Relaxed point defects in Mg4Se3S (R3m)

Each is one defect in a periodic cell, named by the atoms that it adds and removes. Nearby atoms may have rearranged, and its site needn't be the most stable one. Unless it was free, the lattice is the bulk crystal's, which may come from another functional.

P in place of one Se atom (Mg28PS7Se20, charge +3), relaxed in HSE06:
56
Lattice="-10.3502 -3.5854 0 -8.2802 7.1708 0 -2.07 -1.1951 -13.5403" pbc="T T T"
S -14.77 3.331 -13.009
S -10.485 -3.593 -12.757
S -12.403 0.05 -12.758
S -8.338 -0.13 -12.746
S -16.66 -0.028 -12.712
S -4.39 -0.61 -12.463
S -10.96 3.812 -12.431
P -12.285 4.91 -11.128
Mg -14.541 3.554 -10.634
Mg -10.19 -3.489 -10.335
Mg -16.406 0.04 -10.253
Mg -8.177 0.044 -10.307
Mg -12.313 0.133 -10.315
Mg -3.906 0.29 -10.189
Mg -9.958 3.633 -10.188
Se -8.094 -2.33 -9.467
Se -14.358 1.325 -9.463
Se -12.194 -2.243 -9.39
Se -6.084 1.213 -9.413
Se -18.41 1.335 -9.363
Se -10.237 1.295 -9.412
Mg -8.262 -2.416 -6.9
Mg -14.498 1.226 -6.899
Mg -12.369 -2.318 -6.821
Mg -10.255 1.167 -6.838
Mg -6.16 1.235 -6.839
Mg -8.227 4.774 -6.799
Mg -12.419 4.754 -6.235
Se -10.284 -1.201 -5.96
Se -6.24 -1.161 -6.001
Se -14.453 -1.148 -6.014
Se -12.376 2.303 -6.009
Se -16.535 2.405 -5.99
Se -8.232 2.395 -5.975
Se -10.308 6.017 -6.024
Mg -12.466 2.276 -3.454
Mg -16.613 2.388 -3.462
Mg -4.233 2.38 -3.488
Mg -10.365 -1.237 -3.414
Mg -6.291 -1.227 -3.435
Mg -8.34 2.328 -3.436
Mg -10.392 5.971 -3.439
Se -4.202 -0.005 -2.596
Se -14.53 3.524 -2.63
Se -10.411 3.556 -2.618
Se -6.294 3.583 -2.562
Se -10.407 -3.626 -2.509
Se -12.484 -0.102 -2.497
Se -8.326 -0.033 -2.525
Mg -5.714 3.155 -0.206
Mg -4.443 -0.311 -0.108
Mg -12.451 0.631 -0.132
Mg -14.799 3.488 -0.119
Mg -10.563 3.531 -0.11
Mg -10.411 -3.513 -0.013
Mg -8.357 -0.037 -0.007

P in place of one Se atom (Mg28PS7Se20, charge +2, atomic moments summing to 0.5 μB), relaxed in HSE06:
56
Lattice="-10.3502 -3.5854 0 -8.2802 7.1708 0 -2.07 -1.1951 -13.5403" pbc="T T T"
Mg -12.591 -4.537 -13.515
Mg -10.395 -1.213 -13.539
S -14.756 3.521 -12.952
S -4.331 0.128 -12.864
S -10.46 -3.587 -12.778
S -8.305 -0.088 -12.765
S -16.562 0.024 -12.769
S -12.419 0.021 -12.786
S -11.206 4.003 -12.3
Mg -14.596 3.483 -10.551
P -12.316 4.706 -10.632
Mg -3.994 0.172 -10.458
Mg -10.268 -3.535 -10.351
Mg -12.353 0.034 -10.352
Mg -16.431 -0.041 -10.32
Mg -8.179 -0.016 -10.325
Mg -9.993 3.525 -10.16
Se -14.401 1.221 -9.457
Se -8.18 -2.385 -9.444
Se -12.318 -2.35 -9.443
Se -6.097 1.147 -9.442
Se -10.262 1.178 -9.419
Se -8.079 4.849 -9.396
Mg -12.392 -2.352 -6.885
Mg -8.279 -2.424 -6.884
Mg -14.488 1.211 -6.898
Mg -6.168 1.225 -6.881
Mg -10.267 1.15 -6.841
Mg -8.217 4.756 -6.825
Mg -12.405 4.781 -6.288
Se -14.457 -1.17 -6.036
Se -10.318 -1.223 -5.971
Se -6.244 -1.163 -6.004
Se -12.372 2.331 -6.016
Se -16.53 2.388 -5.981
Se -8.239 2.381 -5.971
Se -10.28 6.008 -6.001
Mg -4.155 2.386 -3.502
Mg -10.377 -1.245 -3.414
Mg -6.268 -1.19 -3.424
Mg -12.419 2.34 -3.434
Mg -8.321 2.344 -3.413
Mg -16.577 2.385 -3.44
Mg -10.357 5.994 -3.41
Se -12.448 -0.028 -2.554
Se -4.176 0.007 -2.597
Se -14.503 3.565 -2.635
Se -10.367 3.595 -2.551
Se -6.24 3.568 -2.576
Se -10.36 -3.631 -2.484
Se -8.327 -0.026 -2.532
Mg -5.614 3.192 -0.21
Mg -4.22 -0.091 -0.05
Mg -14.711 3.546 -0.108
Mg -12.408 0.102 -0.015
Mg -10.661 3.519 -0.032

P in place of one Se atom (Mg28PS7Se20, charge +1), relaxed in HSE06:
56
Lattice="-10.3502 -3.5854 0 -8.2802 7.1708 0 -2.07 -1.1951 -13.5403" pbc="T T T"
Mg -12.304 -4.722 -13.46
Mg -14.409 -1.194 -13.501
Mg -10.297 -1.133 -13.513
Mg -12.341 2.424 -13.467
Mg -8.201 2.446 -13.488
Mg -6.18 -1.138 -13.419
Mg -16.435 2.437 -13.422
S -10.231 -3.516 -12.803
S -16.445 0.027 -12.796
S -4.067 0.005 -12.779
S -12.366 0.057 -12.805
S -8.237 0.061 -12.755
S -10.281 3.638 -12.783
S -14.342 3.665 -12.613
Mg -10.191 -3.499 -10.376
Mg -16.351 0.031 -10.373
Mg -12.3 0.146 -10.382
Mg -8.187 0.073 -10.319
Mg -4.011 0.076 -10.337
Mg -10.18 3.655 -10.338
Mg -14.301 3.696 -10.138
Se -12.277 -2.246 -9.618
Se -8.059 4.838 -9.602
Se -8.145 -2.31 -9.385
Se -6.098 1.245 -9.436
Se -14.349 1.279 -9.362
Se -10.242 1.274 -9.427
P -11.969 5.022 -9.182
Se -10.84 5.69 -7.202
Mg -12.644 -2.411 -7.14
Mg -8.39 4.611 -7.12
Mg -8.505 -2.475 -6.855
Mg -10.495 1.087 -6.889
Mg -6.365 1.111 -6.893
Mg -13.029 4.424 -6.9
Mg -14.682 1.036 -6.822
Se -10.606 -1.34 -6.02
Se -4.278 2.229 -5.965
Se -16.785 2.282 -6
Se -8.439 2.332 -6.005
Se -6.479 -1.252 -5.913
Se -12.597 2.188 -5.903
Mg -10.405 -1.186 -3.46
Mg -6.303 -1.243 -3.36
Mg -16.574 2.345 -3.424
Mg -12.495 2.351 -3.353
Mg -8.286 2.386 -3.441
Mg -4.166 2.373 -3.403
Mg -10.378 5.987 -2.846
Se -10.318 -3.56 -2.517
Se -12.449 -0.039 -2.516
Se -8.345 0.012 -2.542
Se -4.232 -0.011 -2.473
Se -10.384 3.547 -2.521
Se -14.525 3.564 -2.465
Se -6.229 3.566 -2.522

P in place of one Se atom (Mg28PS7Se20, atomic moments summing to 0.5 μB), relaxed in HSE06:
56
Lattice="-10.3502 -3.5854 0 -8.2802 7.1708 0 -2.07 -1.1951 -13.5403" pbc="T T T"
Mg -14.49 -1.204 -13.512
Mg -10.361 -1.197 -13.505
Mg -6.239 -1.202 -13.521
Mg -16.57 2.377 -13.496
Mg -12.432 2.398 -13.483
Mg -8.289 2.392 -13.513
S -10.359 -3.59 -12.784
S -16.559 -0.019 -12.778
S -12.429 -0.002 -12.773
S -8.297 0.009 -12.778
S -4.14 -0.026 -12.841
S -14.514 3.59 -12.779
S -10.352 3.604 -12.789
Mg -4.09 -0.099 -10.428
Mg -10.352 -3.592 -10.342
Mg -16.513 -0.048 -10.337
Mg -12.436 0.002 -10.332
Mg -8.321 0.06 -10.335
Mg -14.557 3.663 -10.329
Mg -10.332 3.728 -10.349
Se -12.441 -2.422 -9.457
Se -6.149 1.108 -9.462
Se -10.404 1.297 -9.456
Se -8.349 -2.324 -9.437
Se -14.489 1.233 -9.449
P -12.482 4.697 -9.357
Se -8.212 4.777 -9.44
Mg -12.432 -2.415 -6.881
Mg -8.288 -2.388 -6.875
Mg -14.491 1.193 -6.882
Mg -10.362 1.199 -6.884
Mg -6.201 1.163 -6.884
Mg -8.281 4.771 -6.871
Mg -12.422 4.725 -6.844
Se -14.495 -1.202 -6.002
Se -10.366 -1.195 -6.009
Se -6.213 -1.212 -5.976
Se -16.56 2.39 -5.998
Se -8.273 2.372 -6.002
Se -10.351 5.959 -5.98
Se -12.424 2.35 -5.941
Mg -10.358 -1.194 -3.443
Mg -6.225 -1.206 -3.415
Mg -16.558 2.38 -3.436
Mg -12.424 2.381 -3.386
Mg -8.289 2.383 -3.43
Mg -4.149 2.384 -3.434
Mg -10.359 5.965 -3.418
Se -10.348 -3.587 -2.567
Se -12.427 -0.016 -2.531
Se -8.293 -0.004 -2.532
Se -4.152 -0.004 -2.542
Se -14.501 3.577 -2.519
Se -10.349 3.582 -2.513
Se -6.216 3.58 -2.539
Mg -18.619 3.581 -0.014
